Relaxed structures from a DFT study of a single Cu adatom on W(110) with Ge in a quarter of its top layer

They can include metastable forms and reference structures, such as a clean host or a free molecule. Learned potentials proposed many of the starting structures, and made any amorphous part.

A clean slab (Ge4W60), relaxed in r2SCAN+rVV10 with the first 32 atoms held:
64
Lattice="10.9521 0 0 -3.6507 10.3257 0 0 0 22.2" pbc="T T F"
W 0 0 2
W 2.738 0 2
W 5.476 0 2
W 8.214 0 2
W -0.913 2.581 2
W 1.825 2.581 2
W 4.563 2.581 2
W 7.301 2.581 2
W -1.825 5.163 2
W 0.913 5.163 2
W 3.651 5.163 2
W 6.389 5.163 2
W -2.738 7.744 2
W 0 7.744 2
W 2.738 7.744 2
W 5.476 7.744 2
W 0.913 1.291 4.236
W 3.651 1.291 4.236
W 6.389 1.291 4.236
W 9.127 1.291 4.236
W 0 3.872 4.236
W 2.738 3.872 4.236
W 5.476 3.872 4.236
W 8.214 3.872 4.236
W -0.913 6.454 4.236
W 1.825 6.454 4.236
W 4.563 6.454 4.236
W 7.301 6.454 4.236
W -1.825 9.035 4.236
W 0.913 9.035 4.236
W 3.651 9.035 4.236
W 6.389 9.035 4.236
W 2.697 0.029 6.487
W 8.173 0.029 6.487
W -0.872 2.553 6.487
W 1.832 2.591 6.467
W 4.604 2.553 6.487
W 7.308 2.591 6.467
W 0.872 5.192 6.487
W 3.644 5.153 6.467
W 6.348 5.192 6.487
W 9.12 5.153 6.467
W -2.697 7.715 6.487
W 2.779 7.715 6.487
W 0.007 7.754 6.467
W 5.483 7.754 6.467
W 1.819 10.316 6.467
W 7.295 10.316 6.467
W 3.651 1.291 8.623
W 9.127 1.291 8.623
W 0 3.872 8.623
W 2.738 3.872 8.589
W 5.476 3.872 8.623
W 8.214 3.872 8.589
W 1.825 6.454 8.623
W 7.301 6.454 8.623
W -1.825 9.035 8.623
W 0.913 9.035 8.589
W 3.651 9.035 8.623
W 6.389 9.035 8.589
Ge 0.913 1.291 8.898
Ge 6.389 1.291 8.898
Ge -0.913 6.454 8.898
Ge 4.563 6.454 8.898

A clean slab (Ge4W60), relaxed in PBEsol with the first 32 atoms held:
64
Lattice="10.9275 0 0 -3.6425 10.3025 0 0 0 22.1501" pbc="T T F"
W 0 0 1.995
W 2.732 0 1.995
W 5.464 0 1.995
W 8.196 0 1.995
W -0.911 2.576 1.995
W 1.821 2.576 1.995
W 4.553 2.576 1.995
W 7.285 2.576 1.995
W -1.821 5.151 1.995
W 0.911 5.151 1.995
W 3.642 5.151 1.995
W 6.374 5.151 1.995
W -2.732 7.727 1.995
W 0 7.727 1.995
W 2.732 7.727 1.995
W 5.464 7.727 1.995
W 0.911 1.288 4.226
W 3.643 1.288 4.226
W 6.374 1.288 4.226
W 9.106 1.288 4.226
W 0 3.863 4.226
W 2.732 3.863 4.226
W 5.464 3.863 4.226
W 8.196 3.863 4.226
W -0.911 6.439 4.226
W 1.821 6.439 4.226
W 4.553 6.439 4.226
W 7.285 6.439 4.226
W -1.821 9.015 4.226
W 0.911 9.015 4.226
W 3.643 9.015 4.226
W 6.374 9.015 4.226
W 2.693 0.028 6.464
W 8.157 0.028 6.464
W -0.872 2.548 6.464
W 4.592 2.548 6.464
W 1.827 2.583 6.453
W 7.29 2.583 6.453
W 3.637 5.144 6.453
W 9.101 5.144 6.453
W 0.872 5.179 6.464
W 6.335 5.179 6.464
W -2.693 7.699 6.464
W 0.005 7.734 6.453
W 2.771 7.699 6.464
W 5.469 7.734 6.453
W 1.816 10.295 6.453
W 7.28 10.295 6.453
W 3.643 1.288 8.594
W 9.106 1.288 8.594
W 0 3.863 8.594
W 2.732 3.863 8.566
W 5.464 3.863 8.594
W 8.196 3.863 8.566
W 1.821 6.439 8.594
W 7.285 6.439 8.594
W -1.821 9.015 8.594
W 0.911 9.015 8.566
W 3.643 9.015 8.594
W 6.374 9.015 8.566
Ge 0.911 1.288 8.904
Ge 6.374 1.288 8.904
Ge -0.911 6.439 8.904
Ge 4.553 6.439 8.904

A clean slab (Ge4W60), relaxed in RPBE with the first 32 atoms held:
64
Lattice="11.0765 0 0 -3.6922 10.443 0 0 0 22.4522" pbc="T T F"
W 0 0 2.023
W 2.769 0 2.023
W 5.538 0 2.023
W 8.307 0 2.023
W -0.923 2.611 2.023
W 1.846 2.611 2.023
W 4.615 2.611 2.023
W 7.384 2.611 2.023
W -1.846 5.222 2.023
W 0.923 5.222 2.023
W 3.692 5.222 2.023
W 6.461 5.222 2.023
W -2.769 7.832 2.023
W 0 7.832 2.023
W 2.769 7.832 2.023
W 5.538 7.832 2.023
W 0.923 1.305 4.284
W 3.692 1.305 4.284
W 6.461 1.305 4.284
W 9.23 1.305 4.284
W 0 3.916 4.284
W 2.769 3.916 4.284
W 5.538 3.916 4.284
W 8.307 3.916 4.284
W -0.923 6.527 4.284
W 1.846 6.527 4.284
W 4.615 6.527 4.284
W 7.384 6.527 4.284
W -1.846 9.138 4.284
W 0.923 9.138 4.284
W 3.692 9.138 4.284
W 6.461 9.138 4.284
W 1.852 2.619 6.543
W 7.39 2.619 6.543
W 3.686 5.213 6.543
W 9.225 5.213 6.543
W 0.006 7.841 6.543
W 5.544 7.841 6.543
W 1.84 10.435 6.543
W 7.378 10.435 6.543
W 2.727 0.03 6.556
W 8.265 0.03 6.556
W -0.881 2.581 6.556
W 4.657 2.581 6.556
W 0.881 5.251 6.556
W 6.419 5.251 6.556
W -2.727 7.803 6.556
W 2.811 7.803 6.556
W 3.692 1.305 8.71
W 9.23 1.305 8.71
W 0 3.916 8.71
W 2.769 3.916 8.68
W 5.538 3.916 8.71
W 8.307 3.916 8.68
W 1.846 6.527 8.71
W 7.384 6.527 8.71
W -1.846 9.138 8.71
W 0.923 9.138 8.68
W 3.692 9.138 8.71
W 6.461 9.138 8.68
Ge 0.923 1.305 9.068
Ge 6.461 1.305 9.068
Ge -0.923 6.527 9.068
Ge 4.615 6.527 9.068
